Relaxed structures: ZnIn4P4S

In ZnIn4P4S, every S atom was replaced by O, Se or Te. Each began in the structure of ZnIn4P4S, and the atoms and the lattice relaxed within its symmetry.

ZnIn4P4S (R3m), relaxed in PBEsol (VASP):
{"group": "R3m", "cell": {"a": 4.107, "c": 49.939}, "sites": [["In", "3a", 0, 0, 0.1998], ["In", "3a", 0, 0, 0.3963], ["In", "3a", 0, 0, 0.6013], ["In", "3a", 0, 0, 0.798], ["P", "3a", 0, 0, 0.0459], ["P", "3a", 0, 0, 0.2511], ["P", "3a", 0, 0, 0.4475], ["P", "3a", 0, 0, 0.8493], ["S", "3a", 0, 0, 0.6515], ["Zn", "3a", 0, 0, 0.9997]]}

ZnIn4P4O (R3m), unstable to distortion according to a learned potential, relaxed in PBEsol (VASP):
{"group": "R3m", "cell": {"a": 4.059, "c": 48.264}, "sites": [["In", "3a", 0, 0, 0.2027], ["In", "3a", 0, 0, 0.3934], ["In", "3a", 0, 0, 0.607], ["In", "3a", 0, 0, 0.7981], ["O", "3a", 0, 0, 0.6504], ["P", "3a", 0, 0, 0.042], ["P", "3a", 0, 0, 0.2554], ["P", "3a", 0, 0, 0.4461], ["P", "3a", 0, 0, 0.8508], ["Zn", "3a", 0, 0, 0.9946]]}

ZnIn4P4Se (R3m), relaxed in r2SCAN (VASP):
{"group": "R3m", "cell": {"a": 4.153, "c": 50.682}, "sites": [["In", "3a", 0, 0, 0.2019], ["In", "3a", 0, 0, 0.4006], ["In", "3a", 0, 0, 0.6027], ["In", "3a", 0, 0, 0.8011], ["P", "3a", 0, 0, 0.1511], ["P", "3a", 0, 0, 0.5519], ["P", "3a", 0, 0, 0.7503], ["P", "3a", 0, 0, 0.9527], ["Se", "3a", 0, 0, 0.3487], ["Zn", "3a", 0, 0, 0.9984]]}

ZnIn4P4Se (R3m), relaxed in PBEsol (VASP):
{"group": "R3m", "cell": {"a": 4.135, "c": 50.447}, "sites": [["In", "3a", 0, 0, 0.1989], ["In", "3a", 0, 0, 0.3973], ["In", "3a", 0, 0, 0.5995], ["In", "3a", 0, 0, 0.7981], ["P", "3a", 0, 0, 0.0473], ["P", "3a", 0, 0, 0.2497], ["P", "3a", 0, 0, 0.448], ["P", "3a", 0, 0, 0.8488], ["Se", "3a", 0, 0, 0.6515], ["Zn", "3a", 0, 0, 0.0015]]}

ZnIn4P4Te (R3m), relaxed in PBEsol (VASP):
{"group": "R3m", "cell": {"a": 4.18, "c": 51.309}, "sites": [["In", "3a", 0, 0, 0.2019], ["In", "3a", 0, 0, 0.4035], ["In", "3a", 0, 0, 0.6012], ["In", "3a", 0, 0, 0.8027], ["P", "3a", 0, 0, 0.1519], ["P", "3a", 0, 0, 0.5512], ["P", "3a", 0, 0, 0.7526], ["P", "3a", 0, 0, 0.9504], ["Te", "3a", 0, 0, 0.3487], ["Zn", "3a", 0, 0, 0.9954]]}

ZnIn4P4Se (R3m), held on the lattice of ZnIn4P4S, relaxed in r2SCAN (VASP):
{"group": "R3m", "cell": {"a": 4.127, "c": 50.178}, "sites": [["In", "3a", 0, 0, 0.1988], ["In", "3a", 0, 0, 0.3972], ["In", "3a", 0, 0, 0.5994], ["In", "3a", 0, 0, 0.798], ["P", "3a", 0, 0, 0.0473], ["P", "3a", 0, 0, 0.2497], ["P", "3a", 0, 0, 0.4481], ["P", "3a", 0, 0, 0.8489], ["Se", "3a", 0, 0, 0.6515], ["Zn", "3a", 0, 0, 0.0015]]}

ZnIn4P4Se (R3m), held on the lattice of ZnIn4P4S, relaxed in PBEsol (VASP):
{"group": "R3m", "cell": {"a": 4.107, "c": 49.939}, "sites": [["In", "3a", 0, 0, 0.202], ["In", "3a", 0, 0, 0.4005], ["In", "3a", 0, 0, 0.6028], ["In", "3a", 0, 0, 0.8011], ["P", "3a", 0, 0, 0.1511], ["P", "3a", 0, 0, 0.552], ["P", "3a", 0, 0, 0.7502], ["P", "3a", 0, 0, 0.9528], ["Se", "3a", 0, 0, 0.3483], ["Zn", "3a", 0, 0, 0.9987]]}
